Relaxed crystal structures

Ba8AgP5 (I-4), relaxed in r2SCAN+rVV10:
{"group": "I-4", "cell": {"a": 9.814, "c": 9.728}, "sites": [["Ba", "8g", 0.0666, 0.8106, 0.6849], ["Ba", "8g", 0.3351, 0.0801, 0.9419], ["Ag", "2a", 0, 0, 0], ["P", "2d", 0, 0.5, 0.75], ["P", "8g", 0.3678, 0.7553, 0.8741]]}

Ba2AgP (R-3m), relaxed in r2SCAN+rVV10:
{"group": "R-3m", "cell": {"a": 4.685, "c": 23.814}, "sites": [["Ba", "6c", 0, 0, 0.2629], ["P", "3a", 0, 0, 0], ["Ag", "3b", 0, 0, 0.5]]}

Ba5AgP3 (P63/mcm), relaxed in r2SCAN:
{"group": "P6_3/mcm", "cell": {"a": 9.419, "c": 7.897}, "sites": [["Ba", "4d", "1/3", "2/3", 0], ["Ba", "6g", 0.2724, 0, 0.25], ["P", "6g", 0.6095, 0, 0.25], ["Ag", "2b", 0, 0, 0]]}

AgP2 (C2/c), relaxed in r2SCAN:
{"group": "C2/c", "cell": {"a": 12.872, "b": 5.16, "c": 7.826, "beta": 113.21}, "sites": [["Ag", "8f", 0.0858, 0.7186, 0.4326], ["P", "8f", 0.142, 0.0314, 0.7016], ["P", "8f", 0.2065, 0.3456, 0.5834]]}

AgP2 (P21/c), relaxed in r2SCAN+rVV10:
{"group": "P2_1/c", "cell": {"a": 12.193, "b": 5.086, "c": 7.809, "beta": 109.51}, "sites": [["Ag", "4e", 0.8197, 0.4636, 0.4553], ["Ag", "4e", 0.6686, 0.9506, 0.6031], ["P", "4e", 0.8868, 0.787, 0.7112], ["P", "4e", 0.9585, 0.1017, 0.5899], ["P", "4e", 0.6121, 0.267, 0.828], ["P", "4e", 0.5433, 0.591, 0.6363]]}

Ba8AgP5 (P2221), relaxed in r2SCAN:
{"group": "P222_1", "cell": {"a": 9.899, "b": 9.811, "c": 9.856}, "sites": [["Ba", "4e", 0.3329, 0.4285, 0.8262], ["Ba", "4e", 0.0853, 0.3054, 0.4209], ["Ba", "4e", 0.8108, 0.9478, 0.3175], ["Ba", "4e", 0.5586, 0.8177, 0.9363], ["Ag", "2c", 0, 0.627, 0.25], ["P", "2d", 0.5, 0.8798, 0.25], ["P", "2a", 0.8722, 0, 0], ["P", "2b", 0.6317, 0.5, 0], ["P", "4e", 0.7625, 0.2624, 0.3828]]}

Ba8AgP5 (P2221), relaxed in r2SCAN+rVV10:
{"group": "P222_1", "cell": {"a": 9.825, "b": 9.741, "c": 9.784}, "sites": [["Ba", "4e", 0.334, 0.4269, 0.8273], ["Ba", "4e", 0.0856, 0.3073, 0.4203], ["Ba", "4e", 0.8125, 0.9461, 0.319], ["Ba", "4e", 0.5607, 0.819, 0.9342], ["Ag", "2c", 0, 0.6269, 0.25], ["P", "2d", 0.5, 0.8797, 0.25], ["P", "2a", 0.873, 0, 0], ["P", "2b", 0.6323, 0.5, 0], ["P", "4e", 0.7619, 0.2621, 0.3823]]}

Ba8AgP5 (P1), relaxed in r2SCAN+rVV10:
{"group": "P1", "cell": {"a": 9.768, "b": 9.774, "c": 9.822, "alpha": 89.68, "beta": 89.87, "gamma": 89.5}, "sites": [["Ba", "1a", 0.068, 0.068, 0.068], ["Ba", "1a", 0.4498, 0.9361, 0.5844], ["Ba", "1a", 0.9609, 0.5813, 0.4354], ["Ba", "1a", 0.605, 0.4426, 0.9254], ["Ba", "1a", 0.36, 0.3614, 0.3553], ["Ba", "1a", 0.1975, 0.7025, 0.8135], ["Ba", "1a", 0.8307, 0.1888, 0.6947], ["Ba", "1a", 0.7165, 0.8224, 0.1834], ["Ba", "1a", 0.5963, 0.5832, 0.5702], ["Ba", "1a", 0.9392, 0.4435, 0.0812], ["Ba", "1a", 0.454, 0.0756, 0.9178], ["Ba", "1a", 0.0774, 0.9443, 0.4441], ["Ba", "1a", 0.8335, 0.8233, 0.818], ["Ba", "1a", 0.7214, 0.1978, 0.3267], ["Ba", "1a", 0.3463, 0.6972, 0.1813], ["Ba", "1a", 0.185, 0.3258, 0.6707], ["Ag", "1a", 0.3905, 0.0325, 0.2536], ["Ag", "1a", 0.2731, 0.3757, 0.0148], ["P", "1a", 0.1402, 0.0173, 0.7568], ["P", "1a", 0.7591, 0.1307, 0.0099], ["P", "1a", 0.0427, 0.264, 0.3647], ["P", "1a", 0.0308, 0.7535, 0.1275], ["P", "1a", 0.9004, 0.5049, 0.7574], ["P", "1a", 0.6445, 0.5086, 0.2473], ["P", "1a", 0.7639, 0.8881, 0.5004], ["P", "1a", 0.2775, 0.6506, 0.4972], ["P", "1a", 0.514, 0.7602, 0.8817], ["P", "1a", 0.511, 0.2615, 0.6338]]}

Ba8AgP5 (P21/m), relaxed in r2SCAN+rVV10:
{"group": "P2_1/m", "cell": {"a": 13.17, "b": 4.791, "c": 16.249, "beta": 91.68}, "sites": [["Ag", "2e", 0.7473, 0.25, 0.6499], ["P", "2e", 0.2286, 0.25, 0.8447], ["P", "2e", 0.4405, 0.25, 0.1117], ["P", "2e", 0.9429, 0.25, 0.3881], ["P", "2e", 0.396, 0.25, 0.5997], ["P", "2e", 0.8893, 0.25, 0.8929], ["Ba", "2e", 0.2295, 0.25, 0.1856], ["Ba", "2e", 0.7297, 0.25, 0.2977], ["Ba", "2e", 0.1453, 0.25, 0.5007], ["Ba", "2e", 0.6529, 0.25, 0.013], ["Ba", "2e", 0.4643, 0.25, 0.7973], ["Ba", "2e", 0.0148, 0.25, 0.7287], ["Ba", "2e", 0.4448, 0.25, 0.4104], ["Ba", "2e", 0.9257, 0.25, 0.0816]]}
